Relaxed surfaces of ZnTa3S6 (P6322)

Miller indices refer to the conventional cell with roughly a = 5.8 Å, c = 12.3 Å. A slab's termination, or an adsorbate's site, needn't be the most stable one. Unless it was free, the lattice is the bulk crystal's, which may come from another functional.

A (0001) slab (24 S, 12 Ta and 4 Zn atoms), relaxed in r2SCAN:
40
Lattice="5.8004 0 0 0 10.0466 0 0 0 27.3162" pbc="T T F"
Zn 0.029 6.699 7.814
S 3.867 0.007 8.991
S 0.95 1.674 9.003
S 3.865 3.34 8.989
S 0.996 4.981 8.986
S 3.837 6.695 8.969
S 0.991 8.418 8.988
Ta 5.771 0.011 10.545
Ta 2.889 1.676 10.532
Ta 5.772 3.335 10.526
Ta 2.933 5.014 10.541
Ta 2.934 8.383 10.527
Ta 0.009 6.698 10.611
S 3.867 0.023 12.108
S 0.969 1.657 12.099
S 3.837 3.343 12.107
S 0.995 5.029 12.096
S 3.879 6.677 12.11
S 0.96 8.387 12.096
Zn 0.008 3.349 13.65
Zn 2.892 8.372 13.667
S 1.906 0.006 15.22
S 4.821 1.653 15.206
S 1.94 3.363 15.22
S 4.834 5.046 15.208
S 1.931 6.681 15.218
S 4.864 8.367 15.209
Ta 2.891 1.675 16.706
Ta 5.767 3.36 16.79
Ta 2.93 5.034 16.771
Ta 0.012 6.699 16.785
Ta 2.929 8.359 16.79
Ta 5.767 10.038 16.775
S 4.864 1.671 18.347
S 1.909 3.395 18.328
S 4.834 5.031 18.325
S 1.95 6.697 18.313
S 4.835 8.363 18.327
S 1.904 10.005 18.33
Zn 2.871 1.676 19.502

A (0001) slab (12 S, 6 Ta and 2 Zn atoms), relaxed in r2SCAN with the first 10 atoms held:
20
Lattice="5.8004 0 0 -2.9002 5.0233 0 0 0 25.7642" pbc="T T F"
Ta 0 3.349 10.541
Ta 0 0 10.554
Ta 2.9 1.674 10.567
S 3.88 0.02 12.106
S 0.978 1.653 12.106
S 3.843 3.35 12.106
Zn 0 3.349 13.658
S 1.921 0.02 15.21
S 4.823 1.653 15.21
S 1.957 3.35 15.21
Zn 2.9 1.674 7.742
S 0.926 1.673 8.979
S -1.914 3.385 8.979
S 0.989 4.989 8.979
Ta 0 0 16.772
Ta 2.9 1.674 16.771
Ta 0 3.349 16.789
S 1.934 0 18.304
S -0.967 1.675 18.304
S 1.933 3.349 18.304
